Relaxed structures: Fm-3m HfN(100) on R-3m LiPb(10-11)

5 cells of HfN(100) on 4 of LiPb(10-11), with [031] along [1-10-1]; the film is strained by −1.2% and −1.5% in the plane and +0.6% along its normal. The learned potential PET-MAD placed the film on the substrate, for up to three pairs of terminations. DFT then relaxed up to 6 Å on each side of the interface, with the rest of the substrate held and the rest of the film rigid, and the same atoms of each slab alone.

The interface (30 Hf, 16 Li, 30 N and 16 Pb atoms), relaxed in r2SCAN+rVV10:
92
Lattice="7.0423 0 0 0.019 7.0423 0 0 0 40.32" pbc="T T F"
Li 0.028 0.03 7.005
Li 3.549 0.03 7.005
Li 0.037 3.551 7.005
Li 3.558 3.551 7.005
Pb 1.792 1.791 8.486
Pb 5.313 1.791 8.486
Pb 1.802 5.312 8.486
Pb 5.323 5.312 8.486
Li 0.03 0.029 10.228
Li 3.552 0.029 10.228
Li 0.04 3.55 10.228
Li 3.561 3.55 10.228
Pb 1.789 1.784 11.956
Pb 5.31 1.784 11.956
Pb 1.799 5.305 11.956
Pb 5.32 5.305 11.956
Li 0.019 0.019 13.716
Li 3.54 0.019 13.716
Li 0.029 3.54 13.716
Li 3.55 3.54 13.716
Pb 5.332 1.766 15.549
Pb 1.777 5.317 15.547
Pb 5.3 5.282 15.546
Pb 1.803 1.806 15.551
Li 0.026 0.014 17.314
Li 3.547 0.026 17.328
Li 3.557 3.541 17.32
Li 0.034 3.552 17.358
Pb 1.808 1.75 19.092
Pb 5.291 1.761 19.093
Pb 1.841 5.326 19.085
Pb 5.297 5.334 19.088
Hf 3.594 0.025 21.628
Hf 6.409 1.439 21.994
Hf 2.188 2.84 21.996
Hf 5.014 4.258 21.999
Hf 0.796 5.659 22.002
N 1.488 0.703 22.127
N 4.274 2.136 22.125
N 0.079 3.549 22.106
N 2.928 4.962 22.126
N 5.72 6.394 22.124
N 3.593 0.028 24.241
N 6.418 1.44 24.227
N 2.188 2.85 24.227
N 5.016 4.248 24.23
N 0.785 5.658 24.23
Hf 1.5 0.725 24.32
Hf 4.295 2.123 24.32
Hf 0.081 3.548 24.335
Hf 2.909 4.975 24.321
Hf 5.705 6.374 24.32
Hf 6.409 1.437 26.549
Hf 2.191 2.84 26.549
Hf 5.013 4.258 26.549
Hf 0.796 5.661 26.55
Hf 3.593 0.028 26.572
N 1.483 0.727 26.622
N 4.299 2.14 26.622
N 0.081 3.549 26.622
N 2.906 4.958 26.622
N 5.723 6.37 26.621
N 3.593 0.028 28.853
Hf 1.483 0.732 28.853
N 6.414 1.436 28.853
Hf 4.303 2.141 28.853
N 2.192 2.845 28.853
Hf 0.082 3.549 28.853
N 5.013 4.253 28.853
Hf 2.902 4.958 28.853
N 0.792 5.662 28.853
Hf 5.723 6.366 28.853
Hf 3.594 0.027 31.113
N 1.485 0.732 31.127
Hf 6.415 1.435 31.113
N 4.305 2.14 31.127
Hf 2.193 2.844 31.113
N 0.084 3.548 31.127
Hf 5.014 4.252 31.113
N 2.905 4.957 31.127
Hf 0.793 5.661 31.113
N 5.725 6.365 31.127
Hf 1.487 0.733 33.28
Hf 4.308 2.141 33.28
Hf 0.086 3.55 33.28
Hf 2.907 4.958 33.28
Hf 5.728 6.366 33.28
N 3.598 0.029 33.498
N 6.419 1.437 33.498
N 2.197 2.846 33.498
N 5.018 4.254 33.498
N 0.797 5.662 33.498

The strained slab of Fm-3m HfN(100) alone (30 Hf and 30 N atoms), relaxed in r2SCAN+rVV10:
60
Lattice="7.0423 0 0 0.019 7.0423 0 0 0 25.6" pbc="T T F"
N 1.487 0.735 7.087
N 4.308 2.143 7.087
N 0.086 3.552 7.087
N 2.907 4.96 7.087
N 5.727 6.369 7.087
Hf 3.598 0.031 7.223
Hf 6.418 1.439 7.223
Hf 2.197 2.848 7.223
Hf 5.018 4.256 7.223
Hf 0.796 5.665 7.223
N 3.598 0.031 9.324
N 6.419 1.44 9.324
N 2.197 2.848 9.324
N 5.018 4.256 9.324
N 0.796 5.665 9.324
Hf 1.487 0.735 9.46
Hf 4.308 2.144 9.46
Hf 0.086 3.552 9.46
Hf 2.907 4.961 9.46
Hf 5.728 6.369 9.46
Hf 3.598 0.032 11.614
Hf 6.419 1.44 11.614
Hf 2.197 2.848 11.614
Hf 5.018 4.257 11.614
Hf 0.796 5.665 11.614
N 1.488 0.736 11.729
N 4.308 2.144 11.729
N 0.087 3.553 11.729
N 2.907 4.961 11.729
N 5.728 6.37 11.729
N 3.599 0.032 13.929
Hf 1.488 0.736 13.929
N 6.419 1.44 13.929
Hf 4.309 2.144 13.929
N 2.198 2.849 13.929
Hf 0.087 3.553 13.929
N 5.018 4.257 13.929
Hf 2.908 4.961 13.929
N 0.797 5.666 13.929
Hf 5.728 6.37 13.929
Hf 3.599 0.031 16.19
N 1.49 0.735 16.204
Hf 6.42 1.439 16.19
N 4.311 2.144 16.204
Hf 2.199 2.848 16.19
N 0.089 3.552 16.204
Hf 5.019 4.256 16.19
N 2.91 4.961 16.204
Hf 0.798 5.665 16.19
N 5.731 6.369 16.204
Hf 1.492 0.736 18.356
Hf 4.313 2.145 18.356
Hf 0.091 3.553 18.356
Hf 2.912 4.962 18.356
Hf 5.733 6.37 18.356
N 3.604 0.033 18.574
N 6.424 1.441 18.574
N 2.203 2.849 18.574
N 5.023 4.258 18.574
N 0.802 5.666 18.574

The interface (30 Hf, 16 Li, 30 N and 16 Pb atoms), relaxed in r2SCAN+rVV10:
92
Lattice="7.0423 0 0 0.019 7.0423 0 0 0 40.32" pbc="T T F"
Pb 1.78 1.781 7.327
Pb 5.301 1.781 7.327
Pb 1.789 5.302 7.327
Pb 5.31 5.302 7.327
Li 0.019 0.022 9.071
Li 3.541 0.022 9.071
Li 0.029 3.543 9.071
Li 3.55 3.543 9.071
Pb 1.784 1.782 10.678
Pb 5.306 1.782 10.678
Pb 1.794 5.303 10.678
Pb 5.315 5.303 10.678
Li 0.019 0.019 12.424
Li 3.54 0.019 12.424
Li 0.029 3.54 12.424
Li 3.55 3.54 12.424
Pb 1.78 1.775 14.185
Pb 5.301 1.775 14.185
Pb 1.789 5.296 14.185
Pb 5.31 5.296 14.185
Li 0.035 3.561 15.8
Li 3.534 0.039 15.894
Li 6.764 6.865 16.176
Li 3.606 3.454 16.378
Pb 0.963 1.807 17.875
Pb 1.95 5.688 17.853
Pb 5.839 4.337 18.2
Pb 4.777 1.172 18.253
Li 6.846 6.653 19.512
Li 1.246 3.839 19.644
Li 3.961 5.43 19.625
Li 2.59 0.935 19.707
Hf 4.725 0.372 21.582
N 2.586 1.034 21.636
Hf 0.465 1.756 21.579
Hf 3.336 3.133 21.617
N 1.195 3.854 21.605
Hf 6.102 4.546 21.56
N 4.015 5.27 21.604
Hf 1.896 5.958 21.618
N 6.835 6.674 21.578
N 5.426 2.458 21.67
N 4.698 0.342 23.829
N 0.49 1.742 23.812
N 3.299 3.152 23.823
N 6.12 4.558 23.818
N 1.903 5.958 23.837
Hf 2.591 1.029 23.86
Hf 5.42 2.445 23.903
Hf 1.181 3.857 23.863
Hf 4.025 5.269 23.861
Hf 6.825 6.674 23.87
Hf 4.708 0.325 26.123
Hf 0.471 1.743 26.124
Hf 3.302 3.146 26.121
Hf 6.124 4.562 26.124
Hf 1.895 5.972 26.121
N 2.591 1.04 26.157
N 5.406 2.446 26.176
N 1.194 3.854 26.156
N 4.003 5.258 26.157
N 6.834 6.671 26.158
N 4.7 0.333 28.406
Hf 2.589 1.037 28.406
N 0.478 1.741 28.406
Hf 5.41 2.445 28.406
N 3.299 3.15 28.406
Hf 1.188 3.854 28.406
N 6.12 4.558 28.406
Hf 4.009 5.262 28.406
N 1.898 5.966 28.406
Hf 6.83 6.671 28.406
Hf 4.701 0.332 30.667
N 2.591 1.036 30.681
Hf 0.479 1.74 30.667
N 5.412 2.445 30.681
Hf 3.3 3.148 30.667
N 1.19 3.853 30.681
Hf 6.121 4.557 30.667
N 4.011 5.262 30.681
Hf 1.899 5.965 30.667
N 6.832 6.67 30.681
Hf 2.594 1.037 32.833
Hf 5.414 2.446 32.833
Hf 1.193 3.854 32.833
Hf 4.013 5.263 32.833
Hf 6.834 6.671 32.833
N 4.705 0.333 33.051
N 0.483 1.742 33.051
N 3.304 3.15 33.051
N 6.125 4.559 33.051
N 1.903 5.967 33.051
